Relaxed point defects in LiInI4O12 (P-1)

Each is one defect in a periodic cell, named by the atoms that it adds and removes. Nearby atoms may have rearranged, and its site needn't be the most stable one. Unless it was free, the lattice is the bulk crystal's, which may come from another functional.

Li in place of one O atom (I16In4Li5O47, charge -3), loosely relaxed in r2SCAN+rVV10:
72
Lattice="-0.0179 -5.7777 8.562 0.1756 7.1467 8.445 -9.5616 6.4289 -0.0092" pbc="T T T"
O -3.6 2.968 1.362
O -8.177 6.072 1.589
I -7.091 4.647 2.23
I -4.668 1.524 2.44
I -9.334 7.797 2.893
O -5.966 3.117 3.007
O -0.754 -0.089 3.436
O -5.517 6.318 3.381
O -0.874 2.574 3.7
O -3.707 4.203 4.999
O -3.731 0.742 5.148
O -8.384 4.264 5.194
O -8.412 6.98 5.231
I -4.67 5.598 5.627
I -9.486 5.589 5.723
I -7.039 8.823 6.068
I -2.349 2.359 6.208
I -7.086 2.343 6.276
O -5.986 7.518 6.728
O -1.262 3.742 6.811
O -1.344 1.024 6.892
O -6.062 3.731 6.931
O -1.35 -2.735 6.978
O -6.067 1.023 6.958
O -4.159 -0.846 7.267
O -3.994 5.548 7.348
O -8.793 11.948 7.368
O -8.988 5.622 7.515
O -8.158 8.893 7.505
O -8.324 2.364 7.597
O -3.481 2.422 7.637
Li -4.643 7.188 8.357
Li -4.874 0.579 8.64
In -4.708 3.935 8.625
In -0.069 3.925 8.587
Li -0.754 0.531 8.655
In -9.477 3.857 8.651
Li 0.159 6.991 8.652
O -5.911 5.548 9.247
Li -7.481 8.646 9.281
O -5.598 8.706 9.327
O -5.909 -0.873 9.419
O -1.192 5.543 9.423
O -1.2 -1.157 9.601
O -0.194 2.135 9.648
O -7.844 10.55 9.685
O -0.567 -4.276 9.785
O -5.288 2.211 9.793
O -3.541 7.359 9.932
O -8.043 4.029 10.185
O -3.292 0.222 10.267
O -3.362 4.172 10.254
I -7.01 5.585 10.782
I -2.378 -1.167 11.038
I -2.234 5.485 10.958
I -4.556 2.027 11.502
I -9.095 8.46 11.554
O -5.645 7.267 11.668
O -1.255 4.324 11.907
O -1.349 -0.199 12.159
O -5.628 3.174 12.38
O -3.536 5.18 13.28
O -8.328 5.049 13.461
O -3.569 1.176 13.673
O -8.299 7.738 13.791
I -4.615 6.456 13.966
I -9.399 6.297 14.187
I -2.131 3.01 14.698
O -6.016 4.486 15.138
O -1.192 1.689 15.469
O -3.535 3.062 15.818
In -4.743 4.639 16.833

Li in place of one O atom (I16In4Li5O47, charge +2, atomic moments summing to 0.8 μB), loosely relaxed in r2SCAN+rVV10:
72
Lattice="-0.0179 -5.7777 8.562 0.1756 7.1467 8.445 -9.5616 6.4289 -0.0092" pbc="T T T"
In -4.77 3.211 0.02
O -6.093 4.706 0.856
O -8.213 6.132 1.653
O -3.558 3.456 1.791
I -7.24 4.761 2.285
I -4.866 1.462 2.923
I -0.014 1.479 2.925
O -5.617 6.4 3.307
O -0.947 -0.023 3.404
O -6.041 2.642 3.613
O -1.143 2.701 3.643
O -3.518 4.39 4.899
O -8.391 4.451 4.852
O -3.822 0.72 5.212
O -8.541 7.163 5.214
I -4.625 5.642 5.593
I -9.467 5.648 5.669
I -7.001 8.828 6.147
I -2.294 2.371 6.194
I -7.141 2.346 6.314
O -1.068 3.671 6.679
O -6.076 7.387 6.747
O -1.221 -2.745 6.861
O -6.132 0.986 6.903
O -1.364 0.983 6.875
O -6.038 3.72 6.885
O -8.681 11.98 7.271
O -8.712 5.491 7.378
O -4.009 5.583 7.352
O -4.119 -0.85 7.462
O -3.317 2.48 7.716
O -8.035 8.824 7.657
O -8.264 2.359 7.756
Li -7.238 6.605 8.009
In -9.419 10.288 8.425
Li -9.459 0.692 8.539
In -4.698 3.928 8.533
Li -3.967 7.255 8.465
In 0.029 -2.531 8.587
Li -5.285 0.567 8.6
Li -1.895 0.881 8.764
O -1.16 5.364 9.302
O -1.312 -1.081 9.411
O -6.168 5.473 9.357
O -5.26 8.65 9.599
O -0.661 -4.205 9.748
O -0.59 2.224 9.657
O -5.41 2.275 9.727
O -3.241 0.406 10.239
O -3.207 6.863 10.19
O -8.173 10.545 10.17
O -3.471 4.175 10.264
O -8.339 4.201 10.392
I -2.238 5.469 10.767
I -2.374 -1.047 10.905
I -7.054 5.396 10.989
I -4.711 2.139 11.446
I -9.419 8.566 11.353
O -0.588 0.492 11.722
O -5.622 7.076 11.801
O -1.023 3.214 12.191
O -5.85 3.32 12.246
O -8.175 5.124 13.36
O -3.351 5.147 13.443
O -8.419 7.843 13.644
O -3.668 1.338 13.685
I -9.336 6.32 14.102
I -4.521 6.332 14.14
I -2.139 3.031 14.751
O -5.819 4.329 15.262
O -1.158 1.661 15.382
O -3.282 3.093 16.182

Li in place of one O atom (I16In4Li5O47, charge -2, atomic moments summing to 0.8 μB), loosely relaxed in r2SCAN+rVV10:
72
Lattice="-0.0179 -5.7777 8.562 0.1756 7.1467 8.445 -9.5616 6.4289 -0.0092" pbc="T T T"
O -8.205 6.063 1.596
O -3.47 3.361 1.657
I -7.101 4.773 2.187
I -4.823 1.499 2.824
I -9.421 7.938 2.919
O -5.637 6.39 3.343
O -0.837 0.045 3.409
O -5.885 2.752 3.599
O -0.934 2.727 3.71
O -8.345 4.348 4.977
O -3.629 4.287 4.954
O -3.768 0.656 5.095
O -8.441 7.073 5.194
I -9.455 5.616 5.621
I -4.694 5.584 5.618
I -6.902 8.807 6.18
I -7.141 2.221 6.253
I -2.349 2.348 6.282
O -1.399 0.923 6.834
O -5.896 7.45 6.837
O -1.3 -2.783 6.871
O -6.082 0.933 6.927
O -6.11 3.639 6.87
O -1.246 3.66 6.932
O -4.036 -0.857 7.331
O -4.036 5.511 7.341
O -8.918 5.565 7.402
O -8.75 11.876 7.429
O -8.335 2.281 7.63
O -3.321 8.783 7.626
O -8.009 8.932 7.587
O -3.538 2.364 7.668
Li -4.652 7.14 8.434
In -4.696 -2.513 8.548
Li -0.626 0.511 8.507
Li -4.891 0.653 8.529
In -9.518 3.85 8.547
Li 0.009 7.092 8.455
In -4.819 3.931 8.58
In -0.103 3.982 8.801
O -1.338 5.765 9.097
O -6.043 5.553 9.259
O -5.878 -0.886 9.413
Li -7.526 8.615 9.419
O -1.225 -1.105 9.469
O -0.038 2.011 9.458
O -5.463 8.761 9.575
O -0.614 -4.212 9.782
O -5.405 2.241 9.767
O -7.785 10.497 9.887
O -3.512 6.936 9.984
O -3.385 4.188 10.139
O -8.199 4.085 10.189
O -3.261 0.336 10.316
I -2.337 5.646 10.641
I -7.158 5.572 10.779
I -2.289 -1.05 10.974
O -0.79 4.262 11.01
I -4.658 2.093 11.473
I -0.883 2.277 11.603
O -5.666 7.207 11.798
O -0.888 0.146 11.881
O -5.687 3.281 12.334
O -3.359 5.077 13.377
O -8.195 4.883 13.543
O -3.649 1.215 13.666
O -8.245 7.579 13.751
I -4.511 6.3 14.041
I -9.285 6.166 14.213
I -2.196 2.965 14.757
O -5.771 4.397 15.265
O -1.159 1.635 15.359

Li in place of one I atom (I15In4Li5O48, charge -4), loosely relaxed in r2SCAN+rVV10:
72
Lattice="-0.0179 -5.7777 8.562 0.1756 7.1467 8.445 -9.5616 6.4289 -0.0092" pbc="T T T"
O -5.963 4.745 0.89
O -3.377 3.439 1.61
O -8.159 6.148 1.641
I -7.161 4.79 2.275
I -0.048 1.519 2.805
I -4.756 1.515 2.905
O -1.009 0.043 3.336
O -5.621 6.311 3.325
O -1.23 2.726 3.441
O -5.784 2.853 3.558
O -8.475 4.513 4.797
O -3.488 4.304 5.002
O -3.747 0.575 5.153
O -8.645 7.2 5.171
I -0.021 -0.748 5.61
I -4.66 5.468 5.741
I -7.218 2.245 6.004
I -7.101 8.775 6.252
I -2.354 2.3 6.403
O -6.097 0.999 6.727
O -5.776 3.805 6.694
O -1.287 -2.794 6.821
O -6.113 7.397 6.823
O -1.308 3.677 6.91
O -1.334 0.927 7.019
O -8.86 5.56 7.305
O -8.537 11.923 7.307
O -4.171 -0.896 7.354
O -3.986 5.607 7.448
O -8.189 2.396 7.578
O -8.244 8.735 7.664
O -3.545 2.305 7.782
In -9.373 10.515 8.4
Li -4.748 0.723 8.519
In -9.482 3.864 8.462
Li -9.356 7.194 8.528
In -4.927 3.93 8.592
Li -5.205 6.912 8.613
O -6.176 5.421 9.296
O -1.157 -1.015 9.42
O -1.212 5.422 9.433
O -0.632 -4.269 9.606
O -0.544 2.364 9.614
O -5.285 8.717 9.627
O -5.434 2.201 9.811
O -3.371 0.365 10.104
O -8.283 3.991 10.228
O -3.413 6.816 10.177
O -8.048 10.538 10.181
O -3.491 4.095 10.25
O -8.256 6.767 10.286
I -2.34 -0.939 10.797
I -2.382 5.464 10.799
I -7.287 5.392 11.02
I 0.003 2.194 11.377
I -4.72 2.065 11.529
O -1.097 0.833 11.868
O -5.637 7.297 11.912
O -1.045 3.518 12.064
O -5.869 3.187 12.351
O -8.275 5.252 12.597
O -3.608 5.031 13.365
O -8.219 8.215 13.645
O -3.716 1.265 13.747
I -4.657 6.33 14.06
Li -8.778 6.401 14.08
I -2.197 2.895 14.719
O -1.155 1.604 15.345
O -5.989 4.336 15.38
O -3.358 3.061 16.118
Li -9.05 7.782 16.661
In -4.59 4.569 16.984

Li in place of one I atom (I15In4Li5O48, charge -3, atomic moments summing to 0.8 μB), loosely relaxed in r2SCAN+rVV10:
72
Lattice="-0.0179 -5.7777 8.562 0.1756 7.1467 8.445 -9.5616 6.4289 -0.0092" pbc="T T T"
O -5.978 4.743 0.875
O -3.383 3.429 1.64
O -8.178 6.141 1.612
I -7.177 4.789 2.255
I -0.015 1.508 2.814
I -4.798 1.494 2.912
O -0.998 0.053 3.345
O -5.673 6.34 3.323
O -1.139 2.752 3.485
O -5.838 2.819 3.567
O -8.47 4.506 4.792
O -3.532 4.275 5.009
O -3.776 0.578 5.142
O -8.623 7.19 5.173
I -0.013 -0.752 5.605
I -4.688 5.468 5.731
I -7.229 2.262 6.032
I -7.095 8.753 6.272
I -2.337 2.298 6.358
O -6.126 0.989 6.733
O -1.317 -2.797 6.831
O -5.824 3.812 6.773
O -1.298 3.68 6.876
O -6.104 7.392 6.869
O -1.318 0.931 6.982
O -8.863 5.552 7.308
O -8.612 11.916 7.289
O -4.161 -0.902 7.356
O -3.992 5.595 7.44
O -8.218 2.39 7.594
O -8.26 8.739 7.666
O -3.515 2.29 7.751
In -9.416 10.477 8.418
Li -4.718 0.713 8.522
In -9.506 3.861 8.457
Li -9.404 7.194 8.51
In -4.76 -2.577 8.551
In -4.839 3.893 8.581
Li -5.08 6.954 8.594
O -1.154 -1.022 9.44
O -6.076 5.439 9.359
O -1.211 5.424 9.424
O -0.634 -4.249 9.627
O -0.576 2.343 9.638
O -5.293 8.71 9.624
O -5.42 2.205 9.792
O -3.368 0.362 10.129
O -8.226 4.019 10.184
O -8.226 6.787 10.223
O -3.403 6.81 10.179
O -8.066 10.542 10.151
O -3.468 4.086 10.256
I -2.344 -0.952 10.816
I -2.37 5.464 10.803
I -7.27 5.428 10.933
I 0.014 2.214 11.398
I -4.746 2.078 11.527
O -1.019 0.81 11.913
O -5.673 7.249 11.89
O -1.058 3.511 12.085
O -5.891 3.239 12.303
O -8.153 5.281 12.583
O -3.601 5.032 13.36
O -8.245 8.254 13.643
O -3.736 1.237 13.733
Li -8.783 6.477 14.034
I -4.66 6.318 14.066
I -2.2 2.886 14.734
O -1.17 1.596 15.378
O -6.015 4.34 15.406
O -3.382 3.043 16.119
Li -9.108 7.812 16.678

Li in place of one In atom (I16In3Li5O48, charge -2), loosely relaxed in r2SCAN+rVV10:
72
Lattice="-0.0179 -5.7777 8.562 0.1756 7.1467 8.445 -9.5616 6.4289 -0.0092" pbc="T T T"
O -8.202 6.164 1.547
O -3.458 3.44 1.591
I -7.199 4.834 2.212
I -0.116 1.573 2.769
I -4.831 1.56 2.891
O -1.052 0.075 3.32
O -5.684 6.425 3.297
O -5.916 2.847 3.54
O -1.224 2.803 3.523
O -3.569 4.27 4.944
O -8.258 4.315 4.964
O -3.793 0.69 5.19
O -8.429 7.042 5.167
I -4.65 5.56 5.593
I -9.365 5.545 5.717
I -7.034 8.722 6.187
I -7.117 2.292 6.338
I -2.281 2.285 6.274
O -1.243 3.704 6.849
O -1.291 -2.743 6.901
O -1.277 0.956 6.938
O -6.029 3.68 6.899
O -5.986 7.418 6.851
O -6.091 0.938 6.985
O -4.098 -0.918 7.345
O -4.005 5.551 7.333
O -8.738 11.987 7.261
O -8.788 5.492 7.419
O -3.486 2.349 7.641
O -8.339 2.355 7.637
O -8.207 8.801 7.575
Li -9.474 0.876 8.411
Li -4.752 0.669 8.525
Li -9.529 3.883 8.516
In -4.699 3.917 8.545
In 0.128 3.917 8.47
Li -4.653 7.133 8.464
Li -0.034 0.451 8.639
O -6.016 -1.009 9.402
O -1.164 -1.022 9.413
O -5.924 5.462 9.399
O -1.092 5.47 9.357
O -0.718 -4.152 9.631
O -5.301 8.712 9.596
O -5.399 2.259 9.706
O -0.572 2.282 9.673
O -3.407 0.403 10.062
O -8.205 4.078 10.149
O -8.162 6.837 10.118
O -3.319 6.848 10.076
O -8.063 10.563 10.082
O -3.325 4.121 10.17
I -2.385 -0.953 10.712
I -7.188 5.44 10.727
I -2.269 5.545 10.74
I -4.722 2.134 11.427
I 0.102 2.209 11.399
O -0.912 0.769 11.885
O -5.642 7.272 11.871
O -0.956 3.483 12.125
O -5.809 3.358 12.185
O -3.509 5.128 13.312
O -8.367 5.002 13.376
O -3.68 1.216 13.621
O -8.411 7.715 13.606
I -9.427 6.278 14.096
I -4.599 6.35 14.068
I -2.136 3.044 14.768
O -5.993 4.366 15.319
O -1.164 1.645 15.373
O -3.398 3.023 16.1
In -4.625 4.569 16.947

I in place of one O atom (I17In4Li4O47, charge +1), loosely relaxed in r2SCAN+rVV10:
72
Lattice="-0.0179 -5.7777 8.562 0.1756 7.1467 8.445 -9.5616 6.4289 -0.0092" pbc="T T T"
O -6.015 4.592 1.009
O -3.383 3.372 1.62
O -8.067 6.059 1.896
I -7.097 4.669 2.476
I -0.028 1.438 2.832
I -4.693 1.41 2.904
O -0.984 -0.045 3.326
O -5.57 6.369 3.325
O -1.131 2.659 3.584
O -5.757 2.654 3.698
O -8.339 4.434 4.884
O -3.273 4.524 4.933
O -8.536 7.144 5.129
O -3.639 0.585 5.154
I -9.474 5.645 5.624
I -4.489 5.681 5.606
I -6.964 2.513 6.099
I -2.187 2.356 6.247
I -7.048 8.724 6.227
O -5.947 1.144 6.666
O -5.798 3.824 6.657
O -1.212 -2.763 6.776
O -1.071 3.717 6.807
O -6.043 7.358 6.801
O -1.223 0.988 6.904
O -8.808 5.549 7.34
O -4.119 -0.897 7.395
O -3.932 5.639 7.385
O -7.995 2.591 7.579
O -3.341 2.417 7.668
O -8.15 8.746 7.678
In -4.597 10.33 8.437
Li -4.273 0.785 8.489
In -9.489 3.809 8.465
In -4.659 3.912 8.492
Li -5.134 7.003 8.509
Li 0.078 0.608 8.57
Li -1.823 7.33 8.625
In -9.427 10.249 8.58
O -5.989 5.393 9.3
O -1.148 -1.057 9.356
O -1.191 5.328 9.409
O -5.332 2.203 9.624
O -5.247 8.657 9.646
O -0.718 -4.243 9.658
O -0.602 2.201 9.703
O -3.308 0.345 10.128
O -8.113 6.777 10.15
O -3.174 6.833 10.084
O -8.203 4.035 10.179
O -3.48 4.139 10.281
O -8.102 10.491 10.348
I -2.328 -1.025 10.744
I -7.124 5.406 10.748
I -2.299 5.428 10.849
I -4.755 2.142 11.391
I -9.409 8.627 11.412
O -5.48 7.075 11.82
O -0.863 0.681 11.891
O -5.948 3.297 12.095
O -0.998 3.401 12.132
O -8.419 5.197 13.097
O -3.526 5.03 13.398
O -8.577 7.945 13.465
O -3.644 1.459 13.708
I 0.03 -0.026 13.862
I -4.559 6.352 14.089
I -2.222 3.082 14.64
O -1.262 1.68 15.266
O -5.933 4.303 15.326
O -3.247 3.095 16.159
I -8.179 6.72 16.221

I in place of one O atom (I17In4Li4O47, charge +3), loosely relaxed in r2SCAN+rVV10:
72
Lattice="-0.0179 -5.7777 8.562 0.1756 7.1467 8.445 -9.5616 6.4289 -0.0092" pbc="T T T"
O -6.428 4.509 0.82
O -3.632 3.577 1.692
O -8.214 6.015 2.087
I -7.108 4.753 2.609
I -0.209 1.505 2.806
I -4.714 1.436 2.897
O -5.571 6.253 3.146
O -1.094 -0.01 3.322
O -1.441 2.672 3.419
O -5.807 2.643 3.712
O -8.203 4.577 4.798
O -3.079 4.675 4.948
O -3.588 0.603 5.155
O -8.653 7.243 5.154
I -9.462 5.665 5.602
I -4.432 5.706 5.592
I -6.944 2.551 6.104
I -7.06 8.663 6.234
I -2.157 2.297 6.268
O -5.865 1.2 6.565
O -5.781 3.87 6.61
O -1.074 -2.843 6.681
O -1.01 3.643 6.842
O -6.147 7.225 6.786
O -1.251 0.92 6.981
O -8.775 5.527 7.3
O -4.135 -0.894 7.4
O -3.939 5.684 7.381
O -3.339 2.455 7.643
O -7.899 2.586 7.638
O -8.089 8.767 7.756
Li -4.124 0.832 8.419
In -9.467 3.78 8.427
In -4.592 10.305 8.387
In -4.68 3.947 8.471
Li -5.213 6.988 8.537
Li -1.87 7.322 8.541
Li -9.294 7.066 8.595
In -9.387 10.306 8.56
O -1.246 -1.133 9.251
O -6.026 5.378 9.348
O -1.167 5.365 9.321
O -5.357 2.188 9.536
O -0.757 -4.268 9.59
O -5.277 8.696 9.639
O -0.421 2.236 9.88
O -3.202 6.827 10.017
O -3.219 0.483 10.082
O -8.279 4.066 10.183
O -3.442 4.108 10.221
O -8.124 6.809 10.247
O -8.225 10.455 10.492
I -2.354 -0.975 10.681
I -7.166 5.385 10.788
I -2.296 5.449 10.77
I -4.807 2.126 11.302
I -9.145 8.901 11.477
O -5.468 7.086 11.817
O -6.053 3.203 12.019
O -0.742 0.859 12.235
O -0.777 3.566 12.24
O -8.834 5.016 12.939
O -3.431 5.049 13.38
I -0.305 -0.18 13.743
O -3.766 1.562 13.688
I -4.491 6.348 14.057
O -8.415 7.289 14.304
I -2.19 3.086 14.6
O -1.303 1.612 15.176
O -5.809 4.146 15.25
O -3.132 3.154 16.173
I -7.598 6.614 16.238

I in place of one O atom (I17In4Li4O47, charge +5), loosely relaxed in r2SCAN+rVV10:
72
Lattice="-0.0179 -5.7777 8.562 0.1756 7.1467 8.445 -9.5616 6.4289 -0.0092" pbc="T T T"
O -6.105 4.733 0.89
O -3.471 3.445 1.528
O -8.244 6.113 1.643
I -7.151 4.587 2.353
I -9.013 7.63 2.65
I -4.872 1.564 2.81
O -6.014 2.95 3.329
O -5.668 6.261 3.328
O -0.68 0.162 3.452
O -0.438 2.878 3.76
O -3.49 4.136 4.821
O -8.311 4.409 4.905
O -3.68 0.473 5.11
O -8.164 7.141 5.18
I -4.522 5.418 5.564
I -9.344 5.682 5.651
I -7.113 2.241 6.241
I -6.99 8.565 6.22
I -2.284 2.214 6.301
O -1.349 -2.564 6.772
O -6.153 0.786 6.789
O -5.964 3.518 6.848
O -1.287 3.661 6.84
O -5.876 7.343 6.834
O -1.19 0.926 6.924
O -3.789 5.384 7.262
O -9.031 12.078 7.314
O -4.209 -0.888 7.408
O -8.728 5.535 7.367
O -8.244 8.696 7.527
O -8.29 2.294 7.623
O -3.483 2.205 7.682
Li -4.454 7.072 8.402
In -4.744 10.362 8.395
In 0.012 -2.532 8.496
Li -0.033 0.642 8.542
In -4.608 3.827 8.54
In 0.06 3.861 8.47
Li -9.264 0.745 8.564
Li -4.787 0.665 8.624
O -5.823 5.583 8.985
O -1.205 -0.979 9.367
O -1.186 5.424 9.365
O -5.299 8.655 9.519
O -0.482 -4.208 9.749
O -0.664 2.253 9.661
O -5.511 2.347 9.906
O -8.091 6.929 9.909
O -8.009 4.154 9.953
O -3.312 6.942 10.133
O -8.137 10.514 10.109
O -3.444 0.443 10.154
O -3.497 4.204 10.338
I -6.976 5.623 10.387
I -2.438 -0.95 10.715
I -2.327 5.556 10.757
I -0.033 2.154 11.395
I -4.787 2.031 11.585
O -1.001 0.654 11.844
O -5.75 7.366 11.858
O -1.108 3.42 12.117
O -5.974 3.052 12.657
I -8.677 4.653 13.027
O -3.558 1.1 13.578
O -3.447 4.879 13.599
O -8.798 7.773 13.721
I -4.619 6.34 14.126
I -0.596 0.452 14.538
I -2.392 3.409 14.528
O -6.138 4.359 15.243
O -1.218 1.897 15.531
O -3.47 3.203 15.947

I in place of one O atom (I17In4Li4O47, charge -1), loosely relaxed in r2SCAN+rVV10:
72
Lattice="-0.0179 -5.7777 8.562 0.1756 7.1467 8.445 -9.5616 6.4289 -0.0092" pbc="T T T"
In -4.763 3.201 0.065
O -5.903 4.686 1.117
O -3.326 3.402 1.657
O -8.112 6.064 2.121
I -7.076 4.671 2.522
I -0.018 1.469 2.893
I -4.65 1.385 2.961
O -1.09 0.069 3.366
O -5.601 6.511 3.396
O -1.059 2.75 3.655
O -5.726 2.572 3.811
O -3.405 4.597 4.832
O -8.351 4.346 4.931
O -8.56 7.059 5.09
O -3.712 0.54 5.165
I -9.503 5.585 5.608
I -4.57 5.733 5.62
I -7.013 2.453 6.133
I -6.941 8.671 6.232
I -2.271 2.315 6.305
O -5.885 3.824 6.626
O -1.241 -2.731 6.818
O -5.92 1.17 6.759
O -1.282 0.932 6.893
O -1.242 3.681 6.904
O -5.995 7.319 7.012
O -8.845 5.553 7.328
O -4.162 -0.907 7.407
O -3.926 5.569 7.364
O -8.027 2.624 7.618
O -8.177 8.731 7.574
O -3.474 2.32 7.683
In 0.027 -2.581 8.507
Li -4.611 0.737 8.491
In -4.726 3.899 8.464
Li -9.454 7.155 8.463
In -9.326 10.37 8.459
Li -4.986 7.005 8.606
Li -1.573 7.255 8.613
O -5.969 5.417 9.348
O -1.141 -0.966 9.393
O -1.104 5.414 9.474
O -5.389 2.235 9.647
O -0.588 2.368 9.606
O -0.724 -4.192 9.721
O -5.239 8.697 9.723
O -8.123 6.87 9.998
O -3.188 6.859 9.97
O -3.408 0.357 10.061
O -8.196 4.073 10.149
O -3.419 4.129 10.17
O -7.998 10.474 10.329
I -7.199 5.51 10.722
I -2.356 -0.915 10.755
I -2.333 5.472 10.806
I -4.715 2.214 11.383
I -0.004 2.307 11.382
O -1.227 1.026 11.819
O -5.401 7.004 11.79
O -5.817 3.465 12.046
O -1.021 3.677 12.046
O -8.289 7.434 13.052
I -9.279 5.827 13.179
O -3.563 4.998 13.434
O -7.961 4.528 13.513
O -3.731 1.534 13.784
I -4.622 6.291 14.107
I -2.227 3.058 14.692
O -1.222 1.704 15.27
O -5.855 4.249 15.388
I -8.132 6.715 16.087
O -3.245 3.113 16.214

I in place of one O atom (I17In4Li4O47, charge -3), loosely relaxed in r2SCAN+rVV10:
72
Lattice="-0.0179 -5.7777 8.562 0.1756 7.1467 8.445 -9.5616 6.4289 -0.0092" pbc="T T T"
O -5.872 4.704 1.153
O -3.391 3.361 1.556
O -8.055 6.168 2.073
I -7.073 4.753 2.536
I -4.643 1.427 2.87
I -0.121 1.408 2.908
O -1.027 -0.144 3.284
O -5.6 6.483 3.403
O -1.453 2.457 3.532
O -5.639 2.73 3.617
O -8.57 4.471 4.827
O -8.318 9.779 4.892
O -3.384 4.516 4.976
O -3.665 0.552 5.127
O -8.84 7.111 5.116
I -0.172 -0.833 5.645
I -7.188 2.535 5.822
I -4.593 5.598 5.795
I -7.027 8.584 6.201
O -6.038 1.236 6.358
I -2.301 2.328 6.372
O -5.58 4.035 6.645
O -1.29 -2.81 6.834
O -1.346 0.931 6.997
O -1.317 3.692 7.035
O -6.056 7.314 7.094
O -8.949 5.542 7.306
O -4.283 -0.85 7.385
O -7.889 2.744 7.502
O -3.82 5.673 7.484
O -8.234 8.695 7.58
O -3.523 2.255 7.728
In -9.504 3.732 8.425
Li -9.332 7.199 8.444
In -4.702 10.345 8.402
In -4.729 3.887 8.505
In -9.287 10.39 8.452
Li -4.503 0.717 8.591
Li -4.924 6.997 8.589
Li -1.512 7.141 8.607
O -5.922 5.42 9.405
O -1.106 -1.12 9.481
O -1.12 5.379 9.457
O -0.524 2.371 9.627
O -5.241 8.668 9.634
O -0.688 -4.305 9.677
O -5.349 2.205 9.707
O -8.105 6.828 10.002
O -3.199 6.815 10.013
O -3.314 0.326 10.09
O -8.154 4.013 10.092
O -3.399 4.071 10.185
O -7.993 10.541 10.35
I -7.208 5.451 10.728
I -2.375 -1.044 10.779
I -2.318 5.423 10.819
I -4.682 2.174 11.449
I 0.072 2.335 11.402
O -5.495 7.135 11.803
O -1.087 1.031 11.933
O -0.99 3.695 11.972
O -5.773 3.443 12.098
I -9.333 5.63 13.01
O -3.599 5.048 13.423
O -8.353 8.652 13.532
O -3.671 1.52 13.83
I -4.659 6.372 14.048
I -2.304 2.942 14.637
O -1.312 1.641 15.34
O -5.999 4.248 15.289
I -8.086 6.712 16.011
O -3.383 3.123 16.111

I in place of one O atom (I17In4Li4O47, charge +2, atomic moments summing to 0.8 μB), loosely relaxed in r2SCAN+rVV10:
72
Lattice="-0.0179 -5.7777 8.562 0.1756 7.1467 8.445 -9.5616 6.4289 -0.0092" pbc="T T T"
O -5.877 4.506 1.089
O -3.338 3.33 1.575
O -8.046 5.92 1.574
I -7.028 4.552 2.466
I -0.003 1.426 2.805
I -4.742 1.455 2.845
O -0.9 -0.098 3.281
O -5.731 6.421 3.294
O -5.819 2.8 3.533
O -1.082 2.632 3.594
O -8.285 4.43 4.892
O -3.272 4.533 4.946
O -3.651 0.634 5.131
O -8.523 7.149 5.11
I -9.438 5.639 5.609
I -4.497 5.69 5.605
I -6.962 2.507 6.13
I -7.059 8.762 6.214
I -2.181 2.35 6.259
O -5.763 3.805 6.641
O -1.181 -2.796 6.741
O -5.959 1.125 6.693
O -1.082 3.725 6.843
O -6.048 7.401 6.789
O -1.22 0.983 6.91
O -8.792 5.552 7.333
O -4.096 -0.883 7.374
O -3.961 5.666 7.389
O -7.976 2.63 7.618
O -3.336 2.413 7.675
O -8.172 8.78 7.661
Li -4.221 0.796 8.492
In -9.509 3.834 8.46
In -4.649 3.921 8.493
Li -5.256 6.983 8.477
Li 0.059 0.602 8.568
In 0.116 3.801 8.612
Li -1.909 7.349 8.607
O -1.16 -1.025 9.341
O -6.002 5.382 9.333
O -1.201 5.335 9.401
O -0.717 -4.242 9.642
O -5.358 2.207 9.594
O -5.237 8.655 9.575
O -0.58 2.186 9.759
O -8.135 6.782 10.143
O -3.177 6.851 10.142
O -3.346 0.322 10.161
O -8.25 4.052 10.207
O -3.478 4.14 10.288
O -8.021 10.393 10.339
I -2.335 -1.043 10.736
I -7.149 5.411 10.761
I -2.297 5.428 10.863
I -4.828 2.148 11.372
I -9.397 8.58 11.46
O -5.586 7.198 11.822
O -0.869 0.667 11.949
O -5.989 3.357 12.047
O -0.94 3.399 12.171
O -8.405 5.132 13.296
O -3.503 5.065 13.373
O -8.52 7.86 13.596
O -3.678 1.468 13.677
I 0.015 -0.059 13.978
I -4.54 6.38 14.071
I -2.196 3.066 14.593
O -1.277 1.645 15.243
O -5.97 4.36 15.329
O -3.221 3.074 16.114
I -8.159 6.862 16.521
In -4.551 4.527 16.921

I in place of one O atom (I17In4Li4O47, charge +4, atomic moments summing to 0.9 μB), loosely relaxed in r2SCAN+rVV10:
72
Lattice="-0.0179 -5.7777 8.562 0.1756 7.1467 8.445 -9.5616 6.4289 -0.0092" pbc="T T T"
O -6.073 4.741 0.982
O -3.387 3.354 1.563
O -8.233 6.082 1.744
I -7.123 4.602 2.44
I -9.107 7.589 2.717
I -4.854 1.52 2.854
O -5.7 6.446 3.346
O -0.859 0.128 3.374
O -5.957 2.907 3.426
O -0.623 2.883 3.663
O -3.446 4.314 4.769
O -8.363 4.204 4.921
O -3.675 0.441 5.12
O -8.304 6.941 5.06
I -4.505 5.563 5.539
I -9.388 5.547 5.596
I -7.088 2.255 6.172
I -2.259 2.2 6.274
I -6.961 8.613 6.337
O -5.951 3.567 6.727
O -6.112 0.823 6.772
O -1.4 -2.589 6.873
O -1.198 0.89 6.884
O -1.256 3.634 6.85
O -5.879 7.358 6.987
O -3.803 5.425 7.252
O -8.747 5.488 7.317
O -9.012 12.068 7.312
O -4.186 -0.885 7.435
O -3.479 2.212 7.625
O -8.235 2.313 7.58
O -8.239 8.705 7.632
In -4.636 3.845 8.443
Li -4.509 7.079 8.443
Li 0.024 0.639 8.507
Li -8.994 0.764 8.544
In -9.513 3.873 8.495
In 0.094 3.871 8.508
In -4.697 10.384 8.475
Li -4.721 0.703 8.565
O -5.82 5.557 9.082
O -1.134 -1.006 9.406
O -1.169 5.419 9.368
O -5.31 8.669 9.577
O -0.419 -4.27 9.708
O -5.444 2.282 9.689
O -0.661 2.258 9.666
O -7.982 4.092 9.967
O -8.118 6.864 9.968
O -3.443 0.337 10.059
O -3.329 6.915 10.113
O -3.468 4.17 10.227
O -8.115 10.532 10.19
I -6.996 5.566 10.463
I -2.413 -0.971 10.71
I -2.341 5.532 10.733
I -4.779 2.164 11.42
I -0.074 2.172 11.415
O -1.125 0.737 11.864
O -5.742 7.314 11.885
O -1.131 3.478 12.092
O -5.885 3.366 12.213
I -8.879 4.687 12.95
O -3.453 4.854 13.637
O -3.536 1.259 13.66
O -8.875 7.789 13.734
I -4.613 6.309 14.159
I -0.641 0.459 14.593
I -2.4 3.371 14.589
O -6.115 4.399 15.399
O -1.219 1.907 15.608
O -3.512 3.173 15.978
